Relaxed structures: Pm-3m ThTe(100) on P63/mmc MoSe2(0001)

9 cells of ThTe(100) on 14 of MoSe2(0001), with [010] along [01-10]; the film is strained by +4.0% and −4.3% in the plane and +0.9% along its normal. The learned potential PET-MAD placed the film on the substrate, for up to three pairs of terminations. DFT then relaxed up to 6 Å on each side of the interface, with the rest of the substrate held and the rest of the film rigid, and the same atoms of each slab alone.

The interface (56 Mo, 112 Se, 27 Te and 27 Th atoms), relaxed in r2SCAN+rVV10:
222
Lattice="-9.9299 -5.733 0 3.31 -11.466 0 0 0 50.4" pbc="T T F"
Se -6.615 -13.377 7.696
Se -3.305 -13.377 7.696
Se -8.27 -10.511 7.696
Se -4.96 -10.511 7.696
Se -1.65 -10.511 7.696
Se 1.66 -10.511 7.696
Se -6.615 -7.644 7.696
Se -3.305 -7.644 7.696
Se 0.005 -7.644 7.696
Se -8.27 -4.778 7.696
Se -4.96 -4.778 7.696
Se -1.65 -4.778 7.696
Se -3.305 -1.911 7.696
Se 0.005 -1.911 7.696
Mo -6.617 -15.289 9.351
Mo -4.962 -12.423 9.351
Mo -1.652 -12.423 9.351
Mo -6.617 -9.556 9.351
Mo -3.307 -9.556 9.351
Mo 0.003 -9.556 9.351
Mo -8.272 -6.689 9.351
Mo -4.962 -6.69 9.351
Mo -1.652 -6.69 9.351
Mo 1.658 -6.69 9.351
Mo -6.617 -3.823 9.351
Mo -3.307 -3.823 9.351
Mo 0.003 -3.823 9.351
Mo -1.652 -0.956 9.351
Se -6.617 -13.379 11
Se -3.307 -13.379 11
Se -8.272 -10.512 11
Se -4.963 -10.512 11
Se -1.653 -10.512 11
Se 1.657 -10.512 11
Se -6.617 -7.646 11
Se -3.308 -7.646 11
Se 0.002 -7.646 11
Se -8.273 -4.779 11
Se -4.963 -4.779 11
Se -1.653 -4.779 11
Se -3.308 -1.913 11
Se 0.002 -1.913 11
Se -6.62 -15.288 14.285
Se -4.965 -12.422 14.285
Se -1.655 -12.422 14.285
Se -6.62 -9.555 14.285
Se -3.31 -9.555 14.285
Se 0 -9.555 14.285
Se -8.275 -6.689 14.285
Se -4.965 -6.689 14.285
Se -1.655 -6.689 14.285
Se 1.655 -6.689 14.285
Se -6.62 -3.822 14.285
Se -3.31 -3.822 14.285
Se 0 -3.822 14.285
Se -1.655 -0.956 14.285
Mo -6.62 -13.377 15.944
Mo -3.31 -13.377 15.944
Mo -8.275 -10.511 15.944
Mo -4.965 -10.511 15.944
Mo -1.655 -10.511 15.944
Mo 1.655 -10.511 15.944
Mo -6.62 -7.644 15.944
Mo -3.31 -7.644 15.944
Mo 0 -7.644 15.944
Mo -8.275 -4.778 15.944
Mo -4.965 -4.778 15.944
Mo -1.655 -4.778 15.944
Mo -3.31 -1.911 15.944
Mo 0 -1.911 15.944
Se -6.62 -15.288 17.603
Se -4.965 -12.422 17.603
Se -1.655 -12.422 17.603
Se -6.62 -9.555 17.603
Se -3.31 -9.555 17.603
Se 0 -9.555 17.603
Se -8.275 -6.689 17.603
Se -4.965 -6.689 17.603
Se -1.655 -6.689 17.603
Se 1.655 -6.689 17.603
Se -6.62 -3.822 17.603
Se -3.31 -3.822 17.603
Se 0 -3.822 17.603
Se -1.655 -0.956 17.603
Se -6.62 -13.377 20.848
Se -3.31 -13.377 20.848
Se -8.275 -10.511 20.848
Se -4.965 -10.511 20.848
Se -1.655 -10.511 20.848
Se 1.655 -10.511 20.848
Se -6.62 -7.644 20.848
Se -3.31 -7.644 20.848
Se 0 -7.644 20.848
Se -8.275 -4.778 20.848
Se -4.965 -4.778 20.848
Se -1.655 -4.778 20.848
Se -3.31 -1.911 20.848
Se 0 -1.911 20.848
Mo -6.62 -15.288 22.507
Mo -4.965 -12.422 22.507
Mo -1.655 -12.422 22.507
Mo -6.62 -9.555 22.507
Mo -3.31 -9.555 22.507
Mo 0 -9.555 22.507
Mo -8.275 -6.689 22.507
Mo -4.965 -6.689 22.507
Mo -1.655 -6.689 22.507
Mo 1.655 -6.689 22.507
Mo -6.62 -3.822 22.507
Mo -3.31 -3.822 22.507
Mo 0 -3.822 22.507
Mo -1.655 -0.956 22.507
Se -6.62 -13.377 24.166
Se -3.31 -13.377 24.166
Se -8.275 -10.511 24.166
Se -4.965 -10.511 24.166
Se -1.655 -10.511 24.166
Se 1.655 -10.511 24.166
Se -6.62 -7.644 24.166
Se -3.31 -7.644 24.166
Se 0 -7.644 24.166
Se -8.275 -4.778 24.166
Se -4.965 -4.778 24.166
Se -1.655 -4.778 24.166
Se -3.31 -1.911 24.166
Se 0 -1.911 24.166
Se -1.669 -12.357 27.346
Se 1.606 -12.431 27.322
Se 1.648 -6.722 27.341
Se -3.337 -3.802 27.338
Se -0.022 -3.842 27.325
Se -6.569 -15.314 27.396
Se -6.545 -9.568 27.433
Se -0.068 -9.57 27.384
Se -3.358 -9.464 27.404
Se -1.723 -6.748 27.365
Se -8.189 -6.671 27.459
Se -4.837 -12.516 27.61
Se -5.005 -6.509 27.72
Se -6.562 -3.809 27.768
Mo -1.745 -4.856 28.934
Mo -0.113 -13.393 28.955
Mo -8.28 -10.544 28.981
Mo -1.809 -10.506 29.013
Mo 1.665 -10.526 28.988
Mo -0.041 -7.632 29.017
Mo -0.016 -1.879 28.964
Mo -6.751 -13.462 29.07
Mo -4.866 -10.467 29.118
Mo -5.147 -16.34 29.201
Mo -6.684 -7.748 29.195
Mo -3.292 -7.652 29.172
Mo -2.919 -13.251 29.285
Mo -4.631 -4.485 29.35
Se -0.079 -3.809 30.504
Se 1.569 -12.462 30.592
Se -0.04 -9.606 30.607
Se -4.992 -12.552 30.673
Se 1.55 -6.648 30.692
Se -6.659 -9.752 30.766
Se -1.604 -6.647 30.794
Se -6.809 -15.311 30.872
Se -8.399 -6.849 30.878
Se -5.056 -6.649 30.881
Se -6.718 -3.884 30.877
Se -3.324 -9.504 30.982
Se -1.829 -12.406 31.769
Se -3.204 -3.96 31.796
Th -6.702 -8.189 33.174
Th -8.817 -5.129 33.236
Th -4.441 -11.515 33.265
Th -1.246 -9.783 33.26
Th 2.16 -7.839 33.298
Th -3.398 -6.585 33.289
Th -0.308 -4.659 33.263
Th -2.497 -1.482 33.324
Th -5.576 -3.345 33.439
Te -7.332 -10.9 34.979
Te 0.406 -2.029 35.016
Te -5.095 -14.096 35.161
Te 1.523 -10.336 35.155
Te -3.998 -9.051 35.216
Te -0.647 -7.184 35.152
Te -1.8 -12.224 35.296
Te -6.208 -5.863 35.277
Te -2.866 -4.005 35.279
Th -4.556 -11.59 37.132
Th -6.777 -8.431 37.087
Th 2.075 -7.755 37.085
Th -8.978 -5.231 37.104
Th -0.14 -4.585 37.098
Th -1.225 -9.677 37.15
Th -3.449 -6.524 37.167
Th -5.66 -3.323 37.206
Th -2.338 -1.394 37.161
Te -5.107 -14.146 39.06
Te -1.797 -12.235 39.06
Te -7.314 -10.961 39.06
Te 1.513 -10.324 39.06
Te -4.004 -9.05 39.06
Te -0.694 -7.139 39.06
Te -6.211 -5.865 39.06
Te -2.901 -3.954 39.06
Te 0.409 -2.043 39.06
Th -4.565 -11.603 41.116
Th -1.255 -9.691 41.116
Th -6.771 -8.417 41.116
Th 2.055 -7.78 41.116
Th -3.462 -6.506 41.116
Th -8.978 -5.232 41.116
Th -0.152 -4.595 41.116
Th -5.668 -3.321 41.116
Th -2.358 -1.41 41.116
Te -5.118 -14.148 42.862
Te -1.808 -12.237 42.862
Te -7.324 -10.963 42.862
Te 1.502 -10.326 42.862
Te -4.014 -9.052 42.862
Te -0.704 -7.141 42.862
Te -6.221 -5.867 42.862
Te -2.911 -3.956 42.862
Te 0.399 -2.045 42.862

The strained slab of Pm-3m ThTe(100) alone (27 Te and 27 Th atoms), relaxed in r2SCAN+rVV10:
54
Lattice="-9.9299 -5.733 0 3.31 -11.466 0 0 0 23.04" pbc="T T F"
Th -4.35 -11.689 6.722
Th -1.04 -9.779 6.722
Th -6.556 -8.505 6.722
Th 2.27 -7.867 6.722
Th -3.246 -6.594 6.722
Th -8.763 -5.32 6.722
Th 0.065 -4.682 6.722
Th -5.453 -3.408 6.722
Th -2.143 -1.497 6.722
Te -4.9 -14.238 8.547
Te -1.59 -12.327 8.548
Te -7.107 -11.053 8.547
Te 1.719 -10.417 8.547
Te -3.797 -9.142 8.548
Te -0.487 -7.231 8.547
Te -6.003 -5.957 8.547
Te -2.694 -4.046 8.547
Te 0.616 -2.135 8.548
Th -4.351 -11.69 10.488
Th -1.041 -9.779 10.488
Th -6.558 -8.505 10.488
Th 2.269 -7.868 10.488
Th -3.248 -6.593 10.488
Th -8.765 -5.32 10.488
Th 0.062 -4.683 10.488
Th -5.455 -3.409 10.488
Th -2.145 -1.498 10.488
Te -4.904 -14.238 12.432
Te -1.594 -12.327 12.432
Te -7.111 -11.053 12.432
Te 1.716 -10.416 12.432
Te -3.8 -9.142 12.432
Te -0.49 -7.231 12.432
Te -6.007 -5.957 12.432
Te -2.697 -4.046 12.432
Te 0.613 -2.135 12.432
Th -4.361 -11.694 14.488
Th -1.051 -9.783 14.488
Th -6.568 -8.509 14.488
Th 2.259 -7.872 14.488
Th -3.258 -6.598 14.488
Th -8.775 -5.324 14.488
Th 0.052 -4.687 14.488
Th -5.465 -3.413 14.488
Th -2.155 -1.502 14.488
Te -4.914 -14.239 16.233
Te -1.604 -12.328 16.233
Te -7.121 -11.054 16.233
Te 1.706 -10.417 16.233
Te -3.811 -9.143 16.233
Te -0.501 -7.232 16.233
Te -6.017 -5.958 16.233
Te -2.707 -4.047 16.233
Te 0.603 -2.136 16.233

The interface (56 Mo, 112 Se, 27 Te and 27 Th atoms), relaxed in r2SCAN+rVV10:
222
Lattice="-9.9299 -5.733 0 3.31 -11.466 0 0 0 50.4" pbc="T T F"
Se -6.615 -13.377 7.192
Se -3.305 -13.377 7.192
Se -8.27 -10.511 7.192
Se -4.96 -10.511 7.192
Se -1.65 -10.511 7.192
Se 1.66 -10.511 7.192
Se -6.615 -7.644 7.192
Se -3.305 -7.644 7.192
Se 0.005 -7.644 7.192
Se -8.27 -4.778 7.192
Se -4.96 -4.778 7.192
Se -1.65 -4.778 7.192
Se -3.305 -1.911 7.192
Se 0.005 -1.911 7.192
Mo -6.617 -15.289 8.846
Mo -4.962 -12.423 8.846
Mo -1.652 -12.423 8.846
Mo -6.617 -9.556 8.846
Mo -3.307 -9.556 8.846
Mo 0.003 -9.556 8.846
Mo -8.272 -6.689 8.846
Mo -4.962 -6.69 8.846
Mo -1.652 -6.69 8.846
Mo 1.658 -6.69 8.846
Mo -6.617 -3.823 8.846
Mo -3.307 -3.823 8.846
Mo 0.003 -3.823 8.846
Mo -1.652 -0.956 8.846
Se -6.617 -13.379 10.495
Se -3.307 -13.379 10.495
Se -8.272 -10.512 10.495
Se -4.963 -10.512 10.495
Se -1.653 -10.512 10.495
Se 1.657 -10.512 10.495
Se -6.617 -7.646 10.495
Se -3.308 -7.646 10.495
Se 0.002 -7.646 10.495
Se -8.273 -4.779 10.495
Se -4.963 -4.779 10.495
Se -1.653 -4.779 10.495
Se -3.308 -1.913 10.495
Se 0.002 -1.913 10.495
Se -6.62 -15.288 13.78
Se -4.965 -12.422 13.78
Se -1.655 -12.422 13.78
Se -6.62 -9.555 13.78
Se -3.31 -9.555 13.78
Se 0 -9.555 13.78
Se -8.275 -6.689 13.78
Se -4.965 -6.689 13.78
Se -1.655 -6.689 13.78
Se 1.655 -6.689 13.78
Se -6.62 -3.822 13.78
Se -3.31 -3.822 13.78
Se 0 -3.822 13.78
Se -1.655 -0.956 13.78
Mo -6.62 -13.377 15.439
Mo -3.31 -13.377 15.439
Mo -8.275 -10.511 15.439
Mo -4.965 -10.511 15.439
Mo -1.655 -10.511 15.439
Mo 1.655 -10.511 15.439
Mo -6.62 -7.644 15.439
Mo -3.31 -7.644 15.439
Mo 0 -7.644 15.439
Mo -8.275 -4.778 15.439
Mo -4.965 -4.778 15.439
Mo -1.655 -4.778 15.439
Mo -3.31 -1.911 15.439
Mo 0 -1.911 15.439
Se -6.62 -15.288 17.099
Se -4.965 -12.422 17.099
Se -1.655 -12.422 17.099
Se -6.62 -9.555 17.099
Se -3.31 -9.555 17.099
Se 0 -9.555 17.099
Se -8.275 -6.689 17.099
Se -4.965 -6.689 17.099
Se -1.655 -6.689 17.099
Se 1.655 -6.689 17.099
Se -6.62 -3.822 17.099
Se -3.31 -3.822 17.099
Se 0 -3.822 17.099
Se -1.655 -0.956 17.099
Se -6.62 -13.377 20.343
Se -3.31 -13.377 20.343
Se -8.275 -10.511 20.343
Se -4.965 -10.511 20.343
Se -1.655 -10.511 20.343
Se 1.655 -10.511 20.343
Se -6.62 -7.644 20.343
Se -3.31 -7.644 20.343
Se 0 -7.644 20.343
Se -8.275 -4.778 20.343
Se -4.965 -4.778 20.343
Se -1.655 -4.778 20.343
Se -3.31 -1.911 20.343
Se 0 -1.911 20.343
Mo -6.62 -15.288 22.002
Mo -4.965 -12.422 22.002
Mo -1.655 -12.422 22.002
Mo -6.62 -9.555 22.002
Mo -3.31 -9.555 22.002
Mo 0 -9.555 22.002
Mo -8.275 -6.689 22.002
Mo -4.965 -6.689 22.002
Mo -1.655 -6.689 22.002
Mo 1.655 -6.689 22.002
Mo -6.62 -3.822 22.002
Mo -3.31 -3.822 22.002
Mo 0 -3.822 22.002
Mo -1.655 -0.956 22.002
Se -6.62 -13.377 23.662
Se -3.31 -13.377 23.662
Se -8.275 -10.511 23.662
Se -4.965 -10.511 23.662
Se -1.655 -10.511 23.662
Se 1.655 -10.511 23.662
Se -6.62 -7.644 23.662
Se -3.31 -7.644 23.662
Se 0 -7.644 23.662
Se -8.275 -4.778 23.662
Se -4.965 -4.778 23.662
Se -1.655 -4.778 23.662
Se -3.31 -1.911 23.662
Se 0 -1.911 23.662
Se -6.608 -15.287 26.895
Se -3.313 -15.287 26.901
Se -4.963 -12.419 26.904
Se -1.662 -12.424 26.881
Se -6.615 -9.552 26.904
Se -3.319 -9.557 26.889
Se 0.001 -9.556 26.873
Se -8.267 -6.687 26.902
Se -4.973 -6.689 26.896
Se -1.658 -6.692 26.871
Se 1.671 -6.687 26.889
Se -3.316 -3.825 26.874
Se 0.014 -3.819 26.882
Se -1.647 -0.953 26.877
Mo -1.655 -10.51 28.536
Mo 1.655 -10.51 28.536
Mo -3.311 -7.645 28.544
Mo 0.004 -7.642 28.526
Mo -1.649 -4.775 28.522
Mo -3.306 -1.909 28.527
Mo -0.001 -1.912 28.546
Mo -6.616 -13.38 28.559
Mo -3.307 -13.375 28.558
Mo -8.273 -10.513 28.553
Mo -4.963 -10.509 28.563
Mo -6.618 -7.644 28.565
Mo -8.272 -4.779 28.563
Mo -4.964 -4.777 28.551
Se -6.629 -15.298 30.211
Se -4.961 -12.42 30.222
Se -1.636 -12.42 30.195
Se 1.646 -12.417 30.193
Se -6.625 -9.559 30.219
Se -3.296 -9.553 30.21
Se -0.004 -9.547 30.18
Se -8.285 -6.696 30.215
Se -4.955 -6.684 30.218
Se -1.647 -6.681 30.171
Se 1.649 -6.697 30.207
Se -6.612 -3.817 30.221
Se -3.292 -3.818 30.177
Se -0.007 -3.826 30.203
Te -6.1 -13.941 33.772
Te -2.8 -12.031 33.773
Te -8.31 -10.761 33.764
Te 0.539 -10.142 33.785
Te -4.995 -8.851 33.764
Te -1.685 -6.953 33.8
Te -7.197 -5.663 33.77
Te -3.907 -3.755 33.791
Te -0.572 -1.855 33.766
Th -6.639 -16.503 35.488
Th -3.347 -14.578 35.493
Th -0.02 -12.683 35.506
Th -5.552 -11.391 35.49
Th -2.226 -9.504 35.505
Th -7.752 -8.217 35.487
Th 1.079 -7.581 35.492
Th -4.449 -6.313 35.495
Th -1.135 -4.394 35.498
Te -6.099 -13.947 37.559
Te -2.784 -12.041 37.567
Te -8.305 -10.762 37.56
Te 0.521 -10.124 37.566
Te -4.991 -8.853 37.562
Te -1.679 -6.942 37.572
Te -7.204 -5.667 37.559
Te -3.889 -3.761 37.569
Te -0.588 -1.843 37.56
Th -6.651 -16.497 39.513
Th -3.341 -14.586 39.513
Th -0.031 -12.675 39.513
Th -5.548 -11.401 39.513
Th -2.238 -9.49 39.513
Th -7.754 -8.216 39.513
Th 1.072 -7.579 39.513
Th -4.444 -6.305 39.513
Th -1.135 -4.394 39.513
Te -6.097 -13.95 41.425
Te -2.787 -12.039 41.425
Te -8.303 -10.765 41.425
Te 0.523 -10.128 41.425
Te -4.993 -8.854 41.425
Te -1.683 -6.943 41.425
Te -7.2 -5.669 41.425
Te -3.89 -3.758 41.425
Te -0.58 -1.847 41.425
Th -6.652 -16.499 43.201
Th -3.342 -14.588 43.201
Th -0.032 -12.677 43.201
Th -5.549 -11.403 43.201
Th -2.239 -9.492 43.201
Th -7.755 -8.218 43.201
Th 1.071 -7.581 43.201
Th -4.445 -6.307 43.201
Th -1.135 -4.396 43.201

The strained slab of Pm-3m ThTe(100) alone (27 Te and 27 Th atoms), relaxed in r2SCAN+rVV10:
54
Lattice="-9.9299 -5.733 0 3.31 -11.466 0 0 0 23.04" pbc="T T F"
Te -6.05 -13.962 6.793
Te -2.74 -12.051 6.793
Te -8.257 -10.777 6.793
Te 0.57 -10.14 6.793
Te -4.947 -8.866 6.793
Te -1.637 -6.955 6.793
Te -7.153 -5.681 6.793
Te -3.843 -3.77 6.793
Te -0.533 -1.859 6.793
Th -6.601 -16.51 8.511
Th -3.291 -14.599 8.511
Th 0.019 -12.688 8.511
Th -5.498 -11.414 8.511
Th -2.188 -9.503 8.511
Th -7.705 -8.229 8.511
Th 1.122 -7.592 8.511
Th -4.395 -6.318 8.511
Th -1.085 -4.407 8.511
Te -6.048 -13.963 10.584
Te -2.738 -12.052 10.584
Te -8.254 -10.778 10.584
Te 0.572 -10.141 10.584
Te -4.944 -8.867 10.584
Te -1.634 -6.956 10.584
Te -7.151 -5.682 10.584
Te -3.841 -3.771 10.584
Te -0.531 -1.86 10.584
Th -6.598 -16.511 12.539
Th -3.288 -14.6 12.539
Th 0.022 -12.689 12.539
Th -5.494 -11.415 12.539
Th -2.184 -9.504 12.539
Th -7.701 -8.23 12.539
Th 1.126 -7.593 12.539
Th -4.391 -6.319 12.539
Th -1.081 -4.408 12.539
Te -6.043 -13.964 14.451
Te -2.733 -12.053 14.451
Te -8.25 -10.779 14.451
Te 0.577 -10.142 14.451
Te -4.94 -8.868 14.451
Te -1.63 -6.957 14.451
Te -7.146 -5.683 14.451
Te -3.837 -3.772 14.451
Te -0.526 -1.861 14.451
Th -6.598 -16.513 16.227
Th -3.289 -14.602 16.227
Th 0.021 -12.691 16.227
Th -5.495 -11.417 16.227
Th -2.185 -9.506 16.227
Th -7.702 -8.232 16.227
Th 1.125 -7.595 16.227
Th -4.392 -6.321 16.227
Th -1.082 -4.41 16.227
